Relaxed structures from a DFT study of a Ga dangling bond (backed by three N) near the interface of SiO2 on the polar faces of GaN

They can include metastable forms and reference structures, such as a clean host or a free molecule. Learned potentials proposed many of the starting structures, and made any amorphous part.

A reaction's end (FGa79H6N75O73Si33, net moment 1 μB), relaxed in r2SCAN under constraints:
267
Lattice="11.4786 0 0 -0.4415 11.4701 0 0.483 -0.349 25.1699" pbc="T T T"
N 2.309 8.867 0.424
N 8.464 7.222 0.507
N 4.604 11.133 0.594
N 9.389 4.201 0.688
N 6.258 4.9 0.736
N 3.233 5.752 0.706
N 0.124 6.497 0.708
N 5.419 8.033 0.677
N 1.894 0.477 0.843
N 1.02 3.487 0.839
N 10.716 9.581 0.814
N 7.729 10.376 0.833
N 10.323 1.206 0.893
N 7.205 1.944 0.885
N 4.121 2.744 0.959
Ga 10.261 7.754 1.247
Ga 4.08 9.368 1.209
Ga 3.728 0.902 1.338
Ga 8.023 5.45 1.263
Ga 1.889 7.08 1.254
Ga 7.206 8.57 1.321
Ga 1.035 10.105 1.312
Ga 6.767 0.133 1.381
Ga 8.985 2.449 1.425
Ga 2.772 4.015 1.429
Ga 11.13 4.756 1.355
Ga 5.008 6.223 1.363
Ga 0.571 1.723 1.493
Ga 5.892 3.205 1.52
Ga 9.463 10.907 1.485
N 8.07 5.512 3.249
N 1.91 7.065 3.234
N 10.26 7.795 3.233
N 4.104 9.336 3.208
N 6.766 0.139 3.34
N 3.693 0.908 3.318
N 11.156 4.74 3.312
N 5.001 6.274 3.303
N 7.202 8.555 3.272
N 1.031 10.085 3.269
N 0.594 1.696 3.41
N 8.963 2.453 3.374
N 5.885 3.208 3.432
N 2.78 3.996 3.361
N 9.429 10.862 3.405
Ga 1.925 0.393 3.949
Ga 3.229 5.792 3.935
Ga 0.131 6.543 3.888
Ga 8.518 7.277 3.931
Ga 5.426 8.068 3.914
Ga 2.361 8.834 3.919
Ga 10.751 9.559 3.941
Ga 10.297 1.186 4.013
Ga 7.208 1.918 4.009
Ga 4.1 2.695 3.99
Ga 1.012 3.492 3.988
Ga 9.382 4.252 3.955
Ga 6.329 5.015 3.977
Ga 7.65 10.333 3.969
Ga 4.557 11.097 3.951
N 1.915 0.393 5.897
N 7.2 1.929 5.946
N 4.103 2.706 5.94
N 1.016 3.478 5.921
N 9.379 4.25 5.904
N 6.322 5.016 5.927
N 3.249 5.785 5.881
N 0.143 6.544 5.855
N 8.52 7.286 5.894
N 5.445 8.065 5.886
N 2.369 8.844 5.878
N 10.759 9.574 5.892
N 7.655 10.336 5.923
N 4.565 11.103 5.914
N 10.298 1.174 5.952
Ga 3.667 0.904 6.541
Ga 0.605 1.673 6.542
Ga 2.779 4.012 6.528
Ga 11.154 4.756 6.498
Ga 1.921 7.056 6.487
Ga 10.285 7.807 6.528
Ga 6.776 0.142 6.566
Ga 8.968 2.456 6.556
Ga 5.884 3.227 6.553
Ga 8.074 5.519 6.594
Ga 5.006 6.29 6.562
Ga 7.207 8.56 6.567
Ga 4.131 9.325 6.563
Ga 1.031 10.095 6.561
Ga 9.432 10.84 6.556
N 11.14 4.747 8.43
N 1.948 7.063 8.419
N 6.788 0.149 8.519
N 3.664 0.913 8.491
N 0.625 1.665 8.482
N 8.965 2.447 8.489
N 5.88 3.233 8.508
N 2.766 4.032 8.473
N 5.019 6.289 8.534
N 10.279 7.806 8.478
N 7.219 8.565 8.531
N 4.152 9.325 8.537
N 1.036 10.103 8.528
N 9.455 10.83 8.504
N 8.056 5.512 8.564
Ga 4.086 2.726 9.029
Ga 0.176 6.536 8.992
Ga 10.32 1.174 9.094
Ga 7.204 1.948 9.147
Ga 0.977 3.473 9.06
Ga 9.399 4.22 9.141
Ga 3.242 5.812 9.139
Ga 2.354 8.819 9.13
Ga 4.569 11.144 9.113
Ga 1.92 0.408 9.226
Ga 6.289 4.994 9.241
Ga 8.533 7.294 9.199
Ga 5.486 8.045 9.211
Ga 10.768 9.553 9.198
Ga 7.695 10.35 9.173
N 4.018 2.768 10.949
N 0.253 6.545 10.86
N 10.335 1.174 10.983
N 0.937 3.502 11.001
N 7.165 1.958 11.098
N 9.395 4.194 11.088
N 3.26 5.8 11.111
N 2.401 8.815 11.075
N 7.746 10.367 11.111
N 4.563 11.171 11.086
N 1.961 0.405 11.244
N 8.525 7.277 11.18
N 5.501 8.06 11.245
N 10.813 9.481 11.2
N 6.236 4.965 11.263
Ga 2.688 4.03 11.426
Ga 4.15 9.367 11.476
Ga 11.154 4.857 11.583
Ga 6.824 0.158 11.717
Ga 3.748 1.031 11.727
Ga 8.992 2.383 11.713
Ga 5.766 3.122 11.73
Ga 10.371 7.617 11.657
Ga 9.545 10.877 11.718
Ga 8.053 5.448 11.761
Ga 1.904 7.046 11.79
Ga 0.544 1.699 11.859
Ga 7.293 8.635 11.908
Ga 1.094 10.055 11.884
Ga 4.954 6.287 11.984
O 10.642 6.057 13.046
O 4.867 2.059 13.192
H 1.731 6.988 13.3
O 10.627 -0.148 13.386
F 1.585 4.295 13.387
O 6.097 11.229 13.432
O 8.874 1.881 13.456
O 8.186 5.318 13.56
O 1.442 9.708 13.626
O 7.412 8.954 13.711
O 4.752 6.338 13.814
Si 9.62 5.576 14.222
Si 9.684 0.782 14.325
H 1.192 3.879 14.251
Si 6.952 10.328 14.46
Si 4.971 2.415 14.792
O 6.094 3.603 14.849
O 10.157 4.209 14.897
Si 2.319 9.493 14.939
O 3.185 8.116 14.955
O 3.398 10.715 14.995
O 8.212 11.205 15.032
Si 3.948 6.708 15.169
O 3.521 2.973 15.277
O 9.649 6.784 15.301
O 10.589 1.618 15.418
O 2.84 5.526 15.488
O 0.997 3.527 15.559
O 5.392 1.187 15.74
O 5.906 10.128 15.7
Si 10.863 3.141 15.87
Si 2.538 4.029 15.993
O 7.377 5.812 16.032
Si 4.627 11.076 15.992
Si 6.789 4.287 16.147
O 1.433 9.523 16.279
Si 8.522 6.917 16.44
O 4.843 6.818 16.558
O 8.151 8.485 16.646
O 7.913 3.272 16.702
O 10.423 9.9 16.884
O 5.597 4.414 17.25
O 10.373 3.308 17.419
Si 0.425 9.603 17.508
Si 8.941 9.632 17.494
O 4.156 10.844 17.518
O 2.52 3.969 17.576
O 7.98 10.912 17.716
Si 5.274 5.9 17.847
O 9.111 6.452 17.873
Si 8.844 3.162 18.033
O 0.462 8.188 18.322
O 0.879 10.813 18.511
O 6.598 6.345 18.714
O 8.596 1.776 18.806
Si 2.695 4.83 18.934
O 4.029 5.751 18.861
Si 4.825 -0.139 19.042
Si 7.955 0.303 19.015
O 9.296 9.163 19.014
O 8.408 4.322 19.086
Si 8.15 5.928 19.071
O 6.364 0.334 19.175
O 1.427 5.806 19.152
O 3.933 1.195 19.293
Si 0.971 7.303 19.583
O 2.829 3.67 20.027
O 3.987 10.078 20.017
Si 1.147 -0.152 20.053
O 2.272 8.027 20.212
O 1.599 1.383 20.319
Si 3.069 2.103 20.329
Si 9.379 10.083 20.354
O 8.092 11.059 20.359
O 10.639 11.089 20.445
O 8.608 6.583 20.465
O 11.235 7.121 20.66
Si 2.839 9.368 20.929
O 1.614 10.419 21.038
Si 9.77 7.349 21.301
O 9.465 8.933 21.472
O 3.93 2.192 21.69
O 5.355 0.048 22.323
O 3.235 8.929 22.447
Si 4.835 1.481 22.806
O 9.67 6.753 22.828
O 5.734 8.969 23.389
O 4.932 4.483 23.49
O 11.075 4.593 23.524
O 2.338 5.053 23.549
O 1.123 7.655 23.501
O 6.054 2.247 23.561
O 9.792 2.234 23.603
O 8.373 4.417 23.617
O 6.982 6.571 23.646
O 1.135 1.197 23.717
O 7.799 -0.238 23.786
O 4.285 6.921 23.789
O 8.326 8.645 23.825
Si 2.293 8.707 23.77
Ga 5.612 10.709 23.768
O 9.923 10.66 23.808
Ga 0.77 5.904 23.918
Si 8.535 7.06 23.941
O 1.651 10.209 23.861
O 3.715 1.032 23.959
Si 9.802 3.774 24.033
Ga 6.614 4.014 23.958
Ga 10.869 0.901 24.091
Si 3.788 5.392 24.079
Si 5.744 7.571 24.076
Si 8.457 10.181 24.233
Si 2.321 0.285 24.255
H 7.656 1.561 25.029
H 1.513 3.086 24.985
H 11.145 9.351 24.967
H 4.687 2.422 25.115

A reaction's end (FGa79H6N75O73Si33, net moment 1 μB), relaxed in r2SCAN:
267
Lattice="11.4786 0 0 -0.4415 11.4701 0 0.483 -0.349 25.1699" pbc="T T T"
N 2.284 8.861 0.423
N 8.44 7.213 0.505
N 4.574 11.126 0.587
N 9.363 4.194 0.685
N 6.232 4.892 0.73
N 3.205 5.744 0.699
N 0.1 6.492 0.701
N 5.394 8.023 0.671
N 1.87 0.476 0.83
N 0.991 3.48 0.834
N 10.69 9.574 0.81
N 7.701 10.368 0.83
N 10.296 1.199 0.893
N 7.178 1.937 0.881
N 4.092 2.733 0.949
Ga 10.236 7.746 1.246
Ga 4.055 9.359 1.207
Ga 3.7 0.894 1.339
Ga 7.996 5.442 1.261
Ga 1.863 7.072 1.254
Ga 7.179 8.561 1.318
Ga 1.008 10.103 1.306
Ga 6.739 0.126 1.375
Ga 8.957 2.442 1.425
Ga 2.745 4.006 1.425
Ga 11.104 4.75 1.351
Ga 4.98 6.213 1.359
Ga 0.545 1.716 1.49
Ga 5.861 3.196 1.512
Ga 9.435 10.899 1.483
N 8.04 5.501 3.245
N 1.88 7.051 3.233
N 10.232 7.782 3.231
N 4.074 9.324 3.201
N 6.734 0.127 3.33
N 3.66 0.897 3.315
N 11.128 4.729 3.307
N 4.968 6.261 3.297
N 7.173 8.543 3.265
N 1.002 10.077 3.263
N 0.564 1.684 3.408
N 8.932 2.444 3.374
N 5.849 3.197 3.424
N 2.748 3.983 3.356
N 9.399 10.851 3.403
Ga 3.199 5.776 3.938
Ga 0.102 6.53 3.893
Ga 8.488 7.267 3.928
Ga 5.396 8.055 3.909
Ga 2.33 8.822 3.914
Ga 10.724 9.546 3.936
Ga 4.526 11.085 3.947
Ga 1.895 0.381 3.952
Ga 10.268 1.175 4.011
Ga 7.172 1.905 4
Ga 4.066 2.684 3.993
Ga 0.982 3.481 3.987
Ga 9.355 4.245 3.953
Ga 6.297 5.002 3.971
Ga 7.617 10.321 3.962
N 1.881 0.377 5.902
N 7.157 1.914 5.934
N 4.062 2.69 5.943
N 0.981 3.462 5.92
N 9.352 4.243 5.901
N 6.289 5.001 5.916
N 3.214 5.762 5.883
N 0.111 6.524 5.862
N 8.489 7.275 5.889
N 5.412 8.048 5.874
N 2.335 8.827 5.869
N 10.732 9.555 5.887
N 7.618 10.321 5.913
N 4.531 11.089 5.903
N 10.266 1.161 5.954
Ga 3.639 0.884 6.546
Ga 0.576 1.663 6.543
Ga 8.922 2.449 6.529
Ga 5.845 3.216 6.548
Ga 2.738 3.993 6.545
Ga 11.128 4.736 6.512
Ga 1.892 7.042 6.492
Ga 10.253 7.79 6.529
Ga 9.397 10.815 6.535
Ga 6.737 0.125 6.563
Ga 8.037 5.509 6.584
Ga 4.973 6.276 6.561
Ga 7.169 8.545 6.565
Ga 4.098 9.308 6.557
Ga 1.003 10.074 6.562
N 1.918 7.046 8.417
N 6.749 0.128 8.513
N 3.632 0.884 8.496
N 0.584 1.649 8.497
N 8.907 2.446 8.457
N 5.834 3.223 8.498
N 2.708 3.998 8.496
N 11.119 4.716 8.455
N 8.018 5.501 8.549
N 4.983 6.272 8.521
N 10.248 7.789 8.485
N 7.182 8.548 8.524
N 4.117 9.303 8.507
N 1.008 10.079 8.533
N 9.422 10.8 8.483
Ga 10.248 1.159 9.007
Ga 4.048 2.701 9.04
Ga 0.153 6.52 8.99
Ga 7.15 1.933 9.128
Ga 0.939 3.441 9.124
Ga 9.355 4.213 9.123
Ga 3.211 5.786 9.135
Ga 4.532 11.089 9.145
Ga 1.892 0.379 9.203
Ga 6.252 4.983 9.236
Ga 8.492 7.277 9.195
Ga 5.432 8.042 9.23
Ga 2.351 8.8 9.159
Ga 10.742 9.536 9.194
Ga 7.658 10.33 9.154
N 10.215 1.169 10.887
N 3.983 2.734 10.947
N 0.22 6.507 10.861
N 7.119 1.951 11.078
N 0.87 3.405 11.146
N 9.349 4.194 11.063
N 3.23 5.764 11.079
N 2.375 8.791 11.072
N 7.727 10.356 11.101
N 4.532 11.133 11.087
N 8.509 7.251 11.182
N 5.484 8.034 11.197
N 10.782 9.481 11.239
N 1.91 0.388 11.265
N 6.212 4.942 11.264
Ga 2.675 3.991 11.529
Ga 11.096 4.832 11.588
Ga 10.345 7.597 11.646
Ga 6.769 0.139 11.673
Ga 3.737 0.992 11.683
Ga 0.419 1.547 11.685
Ga 8.91 2.403 11.667
Ga 5.72 3.108 11.736
Ga 1.896 7.027 11.747
Ga 9.521 10.889 11.671
Ga 8.019 5.434 11.781
Ga 4.931 6.296 11.915
Ga 7.242 8.606 11.86
Ga 4.116 9.333 11.874
Ga 1.109 10.002 11.898
O 10.662 6.008 13.067
O 10.954 0.327 13.186
O 4.876 2.117 13.232
F 2.378 4.031 13.333
H 1.729 6.906 13.267
O 6.698 -0.075 13.442
O 8.972 2.031 13.447
O 8.215 5.248 13.578
O 7.403 8.963 13.654
O 1.42 9.744 13.676
O 4.757 6.376 13.787
H 2.572 5.192 14.242
Si 9.826 0.932 14.255
Si 9.635 5.556 14.251
Si 7.076 10.38 14.375
Si 5.004 2.425 14.832
O 8.501 11.129 14.766
O 6.057 3.671 14.932
Si 2.356 9.528 14.949
O 10.22 4.268 15.023
O 3.119 8.083 15.023
O 3.514 10.674 14.99
Si 3.986 6.753 15.132
O 2.78 5.441 15.199
O 9.62 6.823 15.267
O 3.562 2.886 15.439
O 10.578 1.667 15.493
O 5.478 1.191 15.747
O 6.088 10.216 15.672
O 1.009 3.419 15.844
Si 10.888 3.174 15.993
Si 2.507 3.931 16.009
Si 4.745 11.074 15.972
O 7.352 5.87 16.054
Si 6.795 4.333 16.211
O 1.505 9.615 16.312
Si 8.531 6.955 16.439
O 4.725 6.707 16.582
O 7.937 3.32 16.724
O 8.187 8.527 16.668
O 10.476 9.909 16.876
O 5.669 4.44 17.387
O 10.359 3.328 17.531
O 2.742 4.365 17.495
Si 0.471 9.622 17.52
Si 8.998 9.67 17.503
O 4.264 10.797 17.492
O 8.066 10.981 17.7
Si 5.298 5.927 17.928
O 9.141 6.469 17.861
Si 8.822 3.21 18.088
O 0.508 8.187 18.303
O 0.895 10.812 18.554
O 6.636 6.476 18.696
O 8.559 1.83 18.861
Si 4.868 -0.163 19.02
Si 7.987 0.329 19.018
Si 2.787 4.948 18.987
O 4.13 5.862 19.041
O 9.357 9.214 19.025
O 8.361 4.383 19.117
Si 8.166 5.995 19.071
O 6.398 0.319 19.175
O 3.951 1.162 19.244
O 1.481 5.85 19.25
Si 0.984 7.35 19.611
O 2.89 3.655 19.912
O 4.026 10.071 20.011
Si 1.179 -0.114 20.08
O 2.26 8.104 20.24
O 1.619 1.432 20.282
Si 3.111 2.101 20.274
Si 9.417 10.12 20.377
O 8.129 11.089 20.359
O 8.618 6.647 20.463
O 10.681 11.118 20.501
O 11.235 7.171 20.666
Si 2.872 9.419 20.958
O 1.689 10.517 21.076
Si 9.775 7.389 21.32
O 9.474 8.971 21.495
O 3.963 2.201 21.637
O 5.332 0.038 22.319
O 3.244 8.954 22.473
Si 4.821 1.48 22.789
O 9.665 6.763 22.832
O 5.726 8.96 23.384
O 4.909 4.474 23.485
O 11.053 4.59 23.521
O 2.317 5.046 23.536
O 1.12 7.648 23.484
O 6.037 2.241 23.552
O 9.763 2.232 23.599
O 8.353 4.42 23.612
O 6.964 6.564 23.64
O 1.101 1.191 23.706
O 7.772 -0.246 23.782
O 4.266 6.913 23.782
O 8.307 8.637 23.823
Si 2.278 8.707 23.776
Ga 5.585 10.699 23.767
O 9.895 10.656 23.809
O 3.675 1.046 23.921
Ga 0.751 5.9 23.914
Si 8.516 7.052 23.94
O 1.619 10.203 23.863
Si 9.779 3.771 24.03
Ga 6.593 4.01 23.953
Ga 10.838 0.897 24.092
Si 3.765 5.385 24.074
Si 5.725 7.562 24.071
Si 2.292 0.285 24.241
Si 8.429 10.173 24.231
H 7.632 1.555 25.025
H 1.484 3.077 24.981
H 11.117 9.345 24.964
H 4.653 2.409 25.104

A reaction's end (FGa79H6N75O73Si33, net moment 1 μB), relaxed in r2SCAN under constraints:
267
Lattice="11.4786 0 0 -0.4415 11.4701 0 0.483 -0.349 25.1699" pbc="T T T"
N 2.299 8.854 0.423
N 8.457 7.209 0.499
N 4.59 11.121 0.589
N 9.378 4.189 0.688
N 6.247 4.888 0.734
N 3.22 5.739 0.705
N 0.115 6.486 0.706
N 5.409 8.018 0.673
N 1.886 0.471 0.835
N 1.007 3.476 0.839
N 10.706 9.569 0.811
N 7.718 10.361 0.829
N 10.311 1.194 0.894
N 7.194 1.932 0.884
N 4.108 2.73 0.955
Ga 10.251 7.742 1.245
Ga 4.07 9.354 1.206
Ga 3.717 0.89 1.341
Ga 8.012 5.439 1.26
Ga 1.877 7.067 1.256
Ga 7.196 8.554 1.315
Ga 1.025 10.097 1.305
Ga 6.756 0.12 1.374
Ga 8.973 2.438 1.426
Ga 2.76 4.002 1.429
Ga 11.119 4.745 1.355
Ga 4.995 6.209 1.361
Ga 0.56 1.711 1.491
Ga 5.877 3.193 1.516
Ga 9.451 10.894 1.482
N 8.056 5.499 3.246
N 1.896 7.048 3.236
N 10.247 7.778 3.232
N 4.089 9.321 3.202
N 6.751 0.124 3.331
N 3.677 0.895 3.318
N 11.143 4.726 3.312
N 4.983 6.258 3.301
N 7.189 8.539 3.265
N 1.018 10.073 3.264
N 0.58 1.681 3.41
N 8.948 2.441 3.376
N 5.865 3.194 3.429
N 2.764 3.981 3.362
N 9.415 10.847 3.403
Ga 3.214 5.774 3.941
Ga 0.117 6.528 3.894
Ga 8.504 7.264 3.931
Ga 5.412 8.053 3.909
Ga 2.346 8.819 3.915
Ga 10.739 9.542 3.937
Ga 4.543 11.082 3.946
Ga 1.911 0.377 3.95
Ga 10.282 1.171 4.012
Ga 7.188 1.902 4.002
Ga 4.082 2.682 3.995
Ga 0.997 3.477 3.99
Ga 9.37 4.243 3.954
Ga 6.314 5.001 3.973
Ga 7.633 10.316 3.962
N 1.897 0.375 5.901
N 7.175 1.913 5.937
N 4.078 2.69 5.949
N 0.997 3.46 5.925
N 9.368 4.243 5.904
N 6.306 5.002 5.92
N 3.229 5.761 5.89
N 0.126 6.523 5.865
N 8.505 7.274 5.894
N 5.429 8.047 5.875
N 2.351 8.826 5.871
N 10.746 9.552 5.888
N 7.634 10.318 5.914
N 4.548 11.087 5.903
N 10.28 1.158 5.955
Ga 3.654 0.88 6.543
Ga 0.591 1.658 6.54
Ga 8.94 2.45 6.532
Ga 5.864 3.216 6.546
Ga 2.753 3.993 6.547
Ga 11.142 4.736 6.513
Ga 1.905 7.043 6.492
Ga 10.268 7.789 6.535
Ga 9.412 10.812 6.537
Ga 6.754 0.123 6.563
Ga 8.054 5.508 6.59
Ga 4.99 6.276 6.563
Ga 7.185 8.543 6.569
Ga 4.116 9.307 6.557
Ga 1.017 10.073 6.563
N 1.929 7.051 8.419
N 6.768 0.13 8.514
N 3.648 0.881 8.495
N 0.599 1.643 8.495
N 8.928 2.45 8.461
N 5.853 3.225 8.499
N 2.723 4 8.511
N 11.135 4.717 8.457
N 4.999 6.274 8.526
N 10.264 7.787 8.491
N 7.196 8.547 8.53
N 4.137 9.304 8.506
N 1.019 10.082 8.532
N 9.437 10.797 8.486
N 8.036 5.501 8.558
Ga 10.262 1.155 9.009
Ga 4.072 2.694 9.022
Ga 0.166 6.519 9.002
Ga 7.171 1.934 9.126
Ga 0.942 3.432 9.11
Ga 9.375 4.216 9.136
Ga 3.226 5.803 9.128
Ga 4.551 11.09 9.145
Ga 1.909 0.378 9.207
Ga 6.268 4.987 9.242
Ga 8.507 7.28 9.206
Ga 5.447 8.043 9.241
Ga 2.368 8.809 9.152
Ga 10.756 9.534 9.201
Ga 7.674 10.329 9.159
N 10.232 1.168 10.889
N 4.005 2.734 10.94
N 0.239 6.504 10.871
N 7.141 1.957 11.073
N 0.896 3.389 11.148
N 9.385 4.201 11.077
N 3.235 5.773 11.094
N 2.397 8.807 11.058
N 7.741 10.358 11.108
N 4.554 11.14 11.085
N 8.518 7.258 11.19
N 5.492 8.03 11.211
N 10.795 9.48 11.244
N 1.932 0.391 11.268
N 6.225 4.947 11.268
Ga 2.689 3.998 11.393
Ga 11.136 4.838 11.632
Ga 6.788 0.147 11.674
Ga 3.761 0.99 11.7
Ga 0.434 1.529 11.699
Ga 8.932 2.41 11.668
Ga 5.748 3.114 11.732
Ga 10.357 7.591 11.669
Ga 9.534 10.889 11.677
Ga 8.038 5.438 11.785
Ga 1.902 7.055 11.756
Ga 7.25 8.611 11.874
Ga 4.129 9.34 11.873
Ga 1.125 10.002 11.898
Ga 4.941 6.295 11.951
O 10.635 6.052 13.069
O 10.971 0.345 13.192
O 4.876 2.106 13.201
H 1.714 7.066 13.268
O 6.706 -0.032 13.446
O 8.986 2.046 13.445
F 1.619 4.536 13.42
O 8.212 5.245 13.581
O 7.374 8.99 13.667
O 1.411 9.76 13.675
O 4.693 6.317 13.795
H 2.073 5.147 14.152
Si 9.837 0.95 14.261
Si 9.625 5.573 14.262
Si 7.069 10.416 14.384
Si 4.953 2.454 14.8
O 8.51 11.144 14.759
O 6.031 3.675 14.912
Si 2.35 9.518 14.944
O 10.22 4.29 15.032
O 3.109 8.079 15.005
O 3.507 10.667 14.974
Si 3.883 6.683 15.136
O 3.472 2.963 15.247
O 2.679 5.474 15.271
O 9.597 6.843 15.271
O 10.579 1.688 15.498
O 6.083 10.288 15.685
O 5.375 1.233 15.754
O 0.987 3.445 15.93
Si 10.873 3.195 16.018
Si 2.49 3.98 16.011
O 7.335 5.867 16.039
Si 4.71 11.102 15.972
Si 6.774 4.331 16.194
O 1.496 9.617 16.305
Si 8.501 6.96 16.439
O 4.687 6.685 16.57
O 7.911 3.309 16.706
O 8.159 8.534 16.665
O 10.462 9.903 16.868
O 5.662 4.431 17.377
O 10.314 3.332 17.546
O 2.837 4.192 17.531
Si 0.46 9.622 17.511
Si 8.984 9.669 17.497
O 4.221 10.813 17.486
O 8.065 10.987 17.7
Si 5.267 5.917 17.911
O 9.11 6.47 17.859
Si 8.775 3.206 18.086
O 0.497 8.187 18.293
O 0.881 10.814 18.545
O 6.602 6.482 18.682
O 8.508 1.829 18.867
Si 4.836 -0.165 19.017
Si 7.964 0.317 19.02
Si 2.783 4.897 18.974
O 4.113 5.828 19.038
O 9.341 9.204 19.016
O 8.308 4.382 19.108
O 1.469 5.82 19.147
Si 8.128 5.995 19.063
O 6.376 0.283 19.173
O 3.944 1.176 19.253
Si 0.979 7.31 19.57
O 2.837 3.655 19.978
O 3.976 10.067 20
Si 1.16 -0.138 20.08
O 2.26 8.04 20.224
O 1.627 1.392 20.325
Si 3.101 2.097 20.299
Si 9.404 10.11 20.367
O 8.107 11.069 20.358
O 8.595 6.643 20.456
O 10.651 11.129 20.481
O 11.23 7.119 20.63
Si 2.84 9.373 20.938
O 1.625 10.434 21.065
Si 9.777 7.368 21.296
O 9.499 8.955 21.479
O 3.976 2.196 21.648
O 5.346 0.033 22.321
O 3.239 8.925 22.453
Si 4.839 1.474 22.793
O 9.669 6.751 22.815
O 5.73 8.955 23.388
O 4.92 4.463 23.494
O 11.066 4.586 23.525
O 2.329 5.042 23.543
O 1.119 7.646 23.493
O 6.056 2.235 23.556
O 9.779 2.226 23.603
O 8.367 4.415 23.617
O 6.976 6.559 23.639
O 1.119 1.187 23.713
O 7.788 -0.252 23.784
O 4.279 6.905 23.785
O 8.321 8.632 23.815
Si 2.288 8.698 23.77
Ga 5.601 10.694 23.767
O 9.912 10.65 23.809
O 3.696 1.041 23.93
Ga 0.762 5.896 23.917
Si 8.531 7.046 23.93
O 1.646 10.2 23.863
Si 9.794 3.766 24.034
Ga 6.607 4.003 23.956
Ga 10.855 0.891 24.092
Si 3.778 5.378 24.078
Si 5.737 7.556 24.072
Si 2.312 0.281 24.245
Si 8.446 10.167 24.229
H 7.646 1.552 25.027
H 1.5 3.074 24.985
H 11.133 9.339 24.964
H 4.668 2.408 25.109
